Relaxed structures: Pnma TiB(001) on Pm-3m MgPd(110)

3 cells of TiB(001) on 4 of MgPd(110), with [100] along [001]; the film is strained by +3.0% and −2.8% in the plane and −0.2% along its normal. The learned potential PET-MAD placed the film on the substrate, for up to three pairs of terminations. DFT then relaxed up to 6 Å on each side of the interface, with the rest of the substrate held and the rest of the film rigid, and the same atoms of each slab alone.

The interface (36 B, 24 Mg, 24 Pd and 36 Ti atoms), relaxed in r2SCAN+rVV10:
120
Lattice="6.2844 0 0 0 8.8875 0 0 0 40.32" pbc="T T F"
Mg -0.001 2.223 7.355
Mg 3.142 2.223 7.355
Mg -0.001 6.667 7.355
Mg 3.142 6.667 7.355
Pd 1.571 0.001 7.584
Pd 4.714 0.001 7.584
Pd 1.571 4.445 7.584
Pd 4.714 4.445 7.584
Pd 1.571 2.221 9.645
Pd 4.714 2.221 9.645
Pd 1.571 6.665 9.645
Pd 4.714 6.665 9.645
Mg 0 4.442 9.681
Mg 3.142 4.442 9.681
Mg 0 8.886 9.681
Mg 3.142 8.886 9.681
Pd 1.571 0 11.864
Pd 4.713 0 11.864
Mg 0 2.222 11.864
Mg 3.142 2.222 11.864
Pd 1.571 4.444 11.864
Pd 4.713 4.444 11.864
Mg 0 6.666 11.864
Mg 3.142 6.666 11.864
Pd 4.736 2.223 14.05
Pd 1.538 2.223 14.069
Mg 0.034 4.449 14.066
Mg 3.143 4.458 14.086
Pd 1.569 6.667 14.105
Pd 4.742 6.667 14.074
Mg 0.034 8.885 14.066
Mg 3.142 8.877 14.085
Mg 3.133 2.226 16.161
Pd 4.805 4.496 16.203
Pd 4.804 8.841 16.203
Pd 1.567 0.029 16.331
Pd 1.566 4.422 16.33
Mg 3.164 6.669 16.32
Mg 6.142 2.225 16.393
Mg 0.034 6.67 16.406
Mg 3.449 0.36 18.324
Mg 3.449 4.095 18.323
Pd 1.496 2.228 18.366
Pd 1.723 6.671 18.579
Pd 4.524 6.672 18.664
Mg 0.095 4.602 18.77
Mg 0.096 8.741 18.769
Pd 5.266 2.227 19.449
Ti 2.537 2.227 20.599
Ti 2.51 5.231 20.645
Ti 2.51 8.109 20.645
B 4.244 0.734 20.792
B 4.244 3.72 20.793
B 4.297 6.67 20.821
B 4.686 5.183 21.608
Ti 0.226 6.67 21.591
B 4.687 8.158 21.607
Ti 0.19 0.751 21.682
B 4.611 2.227 21.657
Ti 0.19 3.703 21.682
Ti 3.334 0.732 22.875
B 1.508 2.227 22.909
Ti 3.334 3.722 22.875
B 1.513 5.192 22.92
Ti 3.336 6.671 22.873
B 1.513 8.149 22.92
B 1.137 0.742 23.832
B 1.137 3.711 23.832
B 1.137 6.671 23.821
Ti 5.603 2.227 23.922
Ti 5.606 5.193 23.931
Ti 5.606 8.148 23.931
Ti 2.456 2.227 25.097
Ti 2.451 5.19 25.104
Ti 2.451 8.152 25.104
B 4.282 0.745 25.203
B 4.282 3.709 25.203
B 4.282 6.671 25.201
B 4.653 2.227 26.107
B 4.653 5.19 26.107
B 4.653 8.152 26.107
Ti 0.204 0.745 26.199
Ti 0.204 3.708 26.199
Ti 0.204 6.67 26.199
Ti 3.348 0.745 27.379
Ti 3.348 3.707 27.379
Ti 3.348 6.67 27.379
B 1.512 2.228 27.469
B 1.512 5.19 27.469
B 1.512 8.152 27.469
B 1.143 0.747 28.368
B 1.143 3.71 28.368
B 1.143 6.672 28.368
Ti 5.588 2.228 28.465
Ti 5.588 5.191 28.465
Ti 5.588 8.153 28.465
Ti 2.446 2.227 29.646
Ti 2.446 5.19 29.646
Ti 2.446 8.152 29.646
B 4.272 0.747 29.745
B 4.272 3.71 29.745
B 4.272 6.672 29.745
B 4.644 2.229 30.648
B 4.644 5.191 30.648
B 4.644 8.154 30.648
Ti 0.18 0.746 30.688
Ti 0.18 3.709 30.688
Ti 0.18 6.671 30.688
Ti 3.335 0.746 31.928
Ti 3.335 3.708 31.928
Ti 3.335 6.671 31.928
B 1.535 2.229 32.026
B 1.535 5.192 32.026
B 1.535 8.154 32.026
B 1.077 0.747 32.73
B 1.077 3.71 32.73
B 1.077 6.672 32.73
Ti 5.77 2.23 33.005
Ti 5.77 5.192 33.005
Ti 5.77 8.155 33.005

The strained slab of Pnma TiB(001) alone (36 B and 36 Ti atoms), relaxed in r2SCAN+rVV10:
72
Lattice="6.2844 0 0 0 8.8875 0 0 0 25.6" pbc="T T F"
Ti 2.633 2.224 6.541
Ti 2.633 5.187 6.541
Ti 2.633 8.149 6.541
B 4.189 0.743 6.88
B 4.189 3.706 6.88
B 4.189 6.668 6.88
B 4.674 2.224 7.594
B 4.674 5.187 7.594
B 4.674 8.149 7.594
Ti 0.208 0.743 7.67
Ti 0.208 3.706 7.67
Ti 0.208 6.668 7.67
Ti 3.352 0.743 8.929
B 1.542 2.224 8.909
Ti 3.352 3.706 8.929
B 1.542 5.187 8.909
Ti 3.352 6.668 8.929
B 1.542 8.149 8.909
B 1.166 0.743 9.825
B 1.166 3.706 9.825
B 1.166 6.668 9.825
Ti 5.622 2.225 9.923
Ti 5.622 5.187 9.923
Ti 5.622 8.15 9.923
Ti 2.471 2.225 11.119
Ti 2.471 5.187 11.119
Ti 2.471 8.15 11.119
B 4.311 0.744 11.22
B 4.311 3.706 11.22
B 4.311 6.668 11.22
B 4.681 2.225 12.119
B 4.681 5.187 12.119
B 4.681 8.15 12.119
Ti 0.232 0.743 12.211
Ti 0.232 3.706 12.211
Ti 0.232 6.668 12.211
Ti 3.377 0.743 13.392
Ti 3.377 3.705 13.392
Ti 3.377 6.668 13.392
B 1.54 2.225 13.482
B 1.54 5.188 13.482
B 1.54 8.15 13.482
B 1.172 0.745 14.38
B 1.172 3.708 14.38
B 1.172 6.67 14.38
Ti 5.617 2.226 14.478
Ti 5.617 5.189 14.478
Ti 5.617 8.151 14.478
Ti 2.474 2.225 15.659
Ti 2.474 5.188 15.659
Ti 2.474 8.15 15.659
B 4.301 0.745 15.757
B 4.301 3.708 15.757
B 4.301 6.67 15.757
Ti 0.208 0.744 16.701
B 4.672 2.227 16.66
Ti 0.208 3.707 16.701
B 4.672 5.189 16.66
Ti 0.208 6.669 16.701
B 4.672 8.152 16.66
Ti 3.364 0.743 17.94
Ti 3.364 3.706 17.94
Ti 3.364 6.668 17.94
B 1.564 2.227 18.039
B 1.564 5.189 18.039
B 1.564 8.152 18.039
B 1.105 0.745 18.742
B 1.105 3.708 18.742
B 1.105 6.67 18.742
Ti 5.798 2.227 19.018
Ti 5.798 5.19 19.018
Ti 5.798 8.152 19.018

The interface (36 B, 24 Mg, 24 Pd and 36 Ti atoms), relaxed in r2SCAN+rVV10:
120
Lattice="6.2844 0 0 0 8.8875 0 0 0 40.32" pbc="T T F"
Mg -0.001 2.223 7.368
Mg 3.142 2.223 7.368
Mg -0.001 6.667 7.368
Mg 3.142 6.667 7.368
Pd 1.571 0.001 7.597
Pd 4.714 0.001 7.597
Pd 1.571 4.445 7.597
Pd 4.714 4.445 7.597
Pd 1.571 2.221 9.658
Pd 4.714 2.221 9.658
Mg 0 4.442 9.694
Mg 3.142 4.442 9.694
Pd 1.571 6.665 9.658
Pd 4.714 6.665 9.658
Mg 0 8.886 9.694
Mg 3.142 8.886 9.694
Pd 1.571 0 11.878
Pd 4.713 0 11.878
Mg 0 2.222 11.878
Mg 3.142 2.222 11.878
Pd 1.571 4.444 11.878
Pd 4.713 4.444 11.878
Mg 0 6.666 11.878
Mg 3.142 6.666 11.878
Mg 6.256 4.443 14.048
Mg 0.002 0 14.07
Mg 3.13 0 14.121
Pd 1.561 2.226 14.077
Pd 4.719 2.203 14.109
Mg 3.151 4.443 14.092
Pd 1.561 6.661 14.076
Pd 4.719 6.684 14.108
Pd 1.482 4.444 16.192
Pd 1.489 0 16.29
Pd 4.774 0 16.316
Mg 3.103 2.218 16.307
Pd 4.757 4.444 16.274
Mg 3.103 6.67 16.306
Mg 0.051 2.212 16.367
Mg 0.051 6.675 16.366
Mg 3.093 0 18.303
Mg 2.95 4.445 18.273
Pd 4.724 2.371 18.448
Pd 4.724 6.519 18.445
Mg 0.15 4.445 18.655
Mg 6.123 0 18.88
Pd 1.552 2.097 18.858
Pd 1.552 6.792 18.859
B 1.962 8.885 20.489
Ti 3.674 1.594 20.614
B 2.074 3.52 20.573
Ti 4.164 4.44 20.623
B 2.074 5.364 20.573
Ti 3.674 7.288 20.614
Ti 0.518 1.569 21.516
Ti 0.518 7.313 21.515
Ti 0.42 4.441 21.832
B 4.967 8.885 21.833
B 4.971 2.951 22.019
B 4.971 5.931 22.018
B 4.616 1.453 22.756
Ti 2.754 2.977 22.81
Ti 2.754 5.905 22.81
B 4.616 7.429 22.755
Ti 2.735 8.885 22.767
B 4.601 4.441 22.872
Ti 5.95 2.94 24.043
Ti 5.949 5.942 24.042
Ti 5.955 8.885 23.968
B 1.479 1.478 24.07
B 1.468 4.441 24.1
B 1.479 7.404 24.07
B 1.854 2.956 25.002
B 1.854 5.926 25.002
B 1.85 8.885 24.979
Ti 3.683 1.469 25.081
Ti 3.67 4.441 25.104
Ti 3.683 7.413 25.08
Ti 0.54 1.478 26.261
Ti 0.54 4.441 26.261
Ti 0.54 7.403 26.261
B 4.988 2.961 26.351
B 4.988 5.923 26.351
B 4.988 8.886 26.351
B 4.617 1.479 27.262
B 4.617 4.442 27.262
B 4.617 7.404 27.262
Ti 2.782 2.959 27.353
Ti 2.782 5.921 27.353
Ti 2.782 8.884 27.353
Ti 5.908 2.959 28.511
Ti 5.908 5.922 28.511
Ti 5.908 8.884 28.511
B 1.474 1.479 28.604
B 1.474 4.441 28.604
B 1.474 7.404 28.604
B 1.834 2.96 29.507
B 1.834 5.922 29.507
B 1.834 8.885 29.507
Ti 3.653 1.478 29.636
Ti 3.653 4.441 29.636
Ti 3.653 7.403 29.636
Ti 0.518 1.478 30.747
Ti 0.518 4.441 30.747
Ti 0.518 7.403 30.747
B 4.959 2.96 30.899
B 4.959 5.923 30.899
B 4.959 8.885 30.899
B 4.625 1.479 31.763
B 4.625 4.442 31.763
B 4.625 7.404 31.763
Ti 2.764 2.961 32.014
Ti 2.764 5.923 32.014
Ti 2.764 8.886 32.014
B 1.32 1.478 32.877
B 1.32 4.441 32.877
B 1.32 7.403 32.877
Ti 5.997 2.961 33.003
Ti 5.997 5.924 33.003
Ti 5.997 8.886 33.003

The strained slab of Pnma TiB(001) alone (36 B and 36 Ti atoms), relaxed in r2SCAN+rVV10:
72
Lattice="6.2844 0 0 0 8.8875 0 0 0 25.6" pbc="T T F"
Ti 3.646 1.475 6.606
Ti 3.646 4.438 6.606
Ti 3.646 7.4 6.606
B 2.004 2.957 6.738
B 2.004 5.919 6.738
B 2.004 8.882 6.738
Ti 0.521 1.475 7.58
Ti 0.521 4.438 7.58
Ti 0.521 7.4 7.58
B 4.957 2.956 7.848
B 4.957 5.919 7.848
B 4.957 8.881 7.848
B 4.618 1.475 8.717
B 4.618 4.438 8.717
B 4.618 7.4 8.717
Ti 2.787 2.956 8.867
Ti 2.787 5.919 8.867
Ti 2.787 8.881 8.867
Ti 5.945 2.956 9.972
Ti 5.945 5.919 9.972
Ti 5.945 8.881 9.972
B 1.468 1.475 10.084
B 1.468 4.438 10.084
B 1.468 7.4 10.084
B 1.835 2.956 11.013
B 1.835 5.919 11.013
B 1.836 8.881 11.013
Ti 3.689 1.475 11.074
Ti 3.689 4.438 11.074
Ti 3.689 7.4 11.074
Ti 0.529 1.475 12.252
B 4.977 2.957 12.342
Ti 0.529 4.437 12.252
B 4.977 5.92 12.342
Ti 0.529 7.4 12.252
B 4.977 8.882 12.342
B 4.606 1.476 13.254
Ti 2.771 2.955 13.344
B 4.606 4.438 13.254
Ti 2.771 5.918 13.344
B 4.606 7.401 13.254
Ti 2.771 8.88 13.344
Ti 5.897 2.956 14.503
Ti 5.897 5.919 14.503
Ti 5.897 8.881 14.503
B 1.463 1.475 14.595
B 1.463 4.438 14.595
B 1.463 7.4 14.595
B 1.823 2.956 15.499
B 1.823 5.919 15.499
B 1.823 8.881 15.499
Ti 3.642 1.475 15.628
Ti 3.642 4.437 15.628
Ti 3.642 7.4 15.628
Ti 0.507 1.475 16.738
Ti 0.507 4.437 16.738
Ti 0.507 7.4 16.738
B 4.948 2.957 16.89
B 4.948 5.92 16.89
B 4.948 8.882 16.89
B 4.614 1.476 17.754
B 4.614 4.439 17.754
B 4.614 7.401 17.754
Ti 2.753 2.958 18.005
Ti 2.753 5.92 18.005
Ti 2.753 8.883 18.005
B 1.309 1.475 18.868
B 1.309 4.437 18.868
B 1.309 7.4 18.868
Ti 5.986 2.958 18.994
Ti 5.986 5.921 18.994
Ti 5.986 8.883 18.994

The interface (36 B, 24 Mg, 24 Pd and 36 Ti atoms), relaxed in r2SCAN+rVV10:
120
Lattice="6.2844 0 0 0 8.8875 0 0 0 40.32" pbc="T T F"
Mg -0.001 2.223 7.202
Mg 3.142 2.223 7.202
Mg -0.001 6.667 7.202
Mg 3.142 6.667 7.202
Pd 1.571 0.001 7.431
Pd 4.714 0.001 7.431
Pd 1.571 4.445 7.431
Pd 4.714 4.445 7.431
Pd 1.571 2.221 9.492
Pd 4.714 2.221 9.492
Mg 0 4.442 9.527
Mg 3.142 4.442 9.527
Pd 1.571 6.665 9.492
Pd 4.714 6.665 9.492
Mg 0 8.886 9.527
Mg 3.142 8.886 9.527
Pd 1.571 0 11.711
Pd 4.713 0 11.711
Mg 0 2.222 11.711
Mg 3.142 2.222 11.711
Pd 1.571 4.444 11.711
Pd 4.713 4.444 11.711
Mg 0 6.666 11.711
Mg 3.142 6.666 11.711
Pd 1.548 6.668 13.84
Mg 3.144 0.02 13.915
Pd 4.702 2.225 13.948
Mg 3.145 4.429 13.914
Pd 4.731 6.669 13.865
Mg 0.004 0.034 13.957
Pd 1.595 2.225 13.974
Mg 0.003 4.416 13.956
Mg 3.096 6.671 15.927
Mg 0.028 6.672 16.021
Pd 4.672 0.031 16.146
Pd 4.671 4.425 16.144
Pd 1.628 0.031 16.175
Mg 0.006 2.227 16.194
Pd 1.628 4.424 16.171
Mg 3.176 2.227 16.288
Pd 4.584 6.671 17.97
Pd 1.701 6.673 18.16
Mg 6.281 4.649 18.298
Mg 6.277 8.698 18.304
Pd 4.841 2.235 18.441
Pd 1.534 2.228 18.463
Mg 3.172 4.505 18.775
Mg 3.176 8.836 18.79
B 5.122 6.688 19.966
B 5.077 0.828 20.099
B 5.075 3.654 20.099
B 5.344 5.185 20.703
Ti 0.929 6.684 20.724
B 5.346 8.186 20.708
Ti 0.906 0.841 20.839
Ti 0.906 3.646 20.84
B 5.315 2.242 20.947
Ti 3.866 0.769 21.944
Ti 3.866 3.716 21.944
Ti 3.859 6.686 21.855
B 2.059 5.192 22.147
B 2.06 8.18 22.145
B 2.069 2.243 22.229
B 1.7 0.754 23.039
B 1.7 3.732 23.04
Ti 6.149 5.204 23.038
B 1.707 6.687 22.967
Ti 6.149 8.168 23.037
Ti 6.169 2.243 23.125
Ti 3.03 5.22 24.244
Ti 3.03 8.154 24.243
B 4.846 0.758 24.33
Ti 3.028 2.243 24.281
B 4.846 3.728 24.33
B 4.85 6.687 24.318
B 5.221 5.209 25.235
B 5.221 8.164 25.235
Ti 0.763 0.754 25.343
B 5.216 2.243 25.257
Ti 0.763 3.732 25.343
Ti 0.766 6.687 25.326
Ti 3.914 0.761 26.507
Ti 3.914 3.724 26.507
Ti 3.914 6.686 26.507
B 2.077 2.244 26.597
B 2.077 5.206 26.597
B 2.077 8.169 26.597
B 1.706 0.762 27.508
B 1.706 3.725 27.508
B 1.706 6.687 27.508
Ti 6.156 2.242 27.599
Ti 6.156 5.204 27.599
Ti 6.156 8.167 27.599
B 4.838 0.762 28.844
Ti 3.001 2.243 28.762
B 4.838 3.724 28.844
Ti 3.001 5.205 28.762
B 4.838 6.687 28.844
Ti 3.001 8.168 28.762
B 5.21 2.243 29.743
B 5.21 5.205 29.743
B 5.21 8.168 29.743
Ti 0.737 0.761 29.888
Ti 0.737 3.723 29.888
Ti 0.737 6.686 29.888
Ti 3.92 0.761 31.035
Ti 3.92 3.723 31.035
Ti 3.92 6.686 31.035
B 2.053 2.243 31.109
B 2.053 5.205 31.109
B 2.053 8.168 31.109
B 1.715 0.761 32.048
B 1.715 3.724 32.048
B 1.715 6.686 32.048
Ti 6.169 2.242 32.143
Ti 6.169 5.205 32.143
Ti 6.169 8.167 32.143
Ti 3.032 2.24 33.166
Ti 3.032 5.203 33.166
Ti 3.032 8.165 33.166

The strained slab of Pnma TiB(001) alone (36 B and 36 Ti atoms), relaxed in r2SCAN+rVV10:
72
Lattice="6.2844 0 0 0 8.8875 0 0 0 26.88" pbc="T T F"
B 5.205 0.765 7.052
B 5.205 3.728 7.052
B 5.205 6.69 7.052
B 5.392 2.247 7.485
B 5.392 5.209 7.485
B 5.392 8.171 7.485
Ti 1.008 0.765 7.624
Ti 1.008 3.728 7.624
Ti 1.008 6.69 7.624
Ti 3.81 0.765 8.742
Ti 3.81 3.728 8.742
Ti 3.81 6.69 8.742
B 2.071 2.247 8.971
B 2.071 5.209 8.971
B 2.071 8.171 8.971
B 1.691 0.765 9.818
Ti 6.141 2.246 9.793
B 1.691 3.728 9.818
Ti 6.141 5.209 9.793
B 1.691 6.69 9.818
Ti 6.141 8.171 9.793
B 4.861 0.765 11.091
Ti 3.046 2.247 11.051
B 4.861 3.728 11.091
Ti 3.046 5.209 11.051
B 4.861 6.69 11.091
Ti 3.046 8.171 11.051
B 5.237 2.246 12.009
B 5.237 5.209 12.009
B 5.237 8.171 12.009
Ti 0.771 0.765 12.113
Ti 0.771 3.728 12.113
Ti 0.771 6.69 12.113
Ti 3.928 0.765 13.278
Ti 3.928 3.727 13.278
Ti 3.928 6.69 13.278
B 2.091 2.247 13.368
B 2.091 5.21 13.368
B 2.091 8.172 13.368
B 1.72 0.766 14.279
B 1.72 3.728 14.279
B 1.72 6.691 14.279
Ti 6.169 2.245 14.37
Ti 6.169 5.208 14.37
Ti 6.169 8.17 14.37
Ti 3.015 2.246 15.533
Ti 3.015 5.209 15.533
Ti 3.015 8.171 15.533
B 4.852 0.765 15.615
B 4.852 3.728 15.615
B 4.852 6.69 15.615
B 5.223 2.246 16.514
B 5.223 5.209 16.514
B 5.223 8.171 16.514
Ti 0.751 0.764 16.659
Ti 0.751 3.727 16.659
Ti 0.751 6.689 16.659
Ti 3.934 0.764 17.806
Ti 3.934 3.727 17.806
Ti 3.934 6.689 17.806
B 2.066 2.246 17.881
B 2.066 5.209 17.881
B 2.066 8.171 17.881
B 1.728 0.765 18.819
B 1.728 3.727 18.819
B 1.728 6.69 18.819
Ti 6.183 2.246 18.915
Ti 6.183 5.208 18.915
Ti 6.183 8.171 18.915
Ti 3.045 2.244 19.938
Ti 3.045 5.206 19.938
Ti 3.045 8.169 19.938
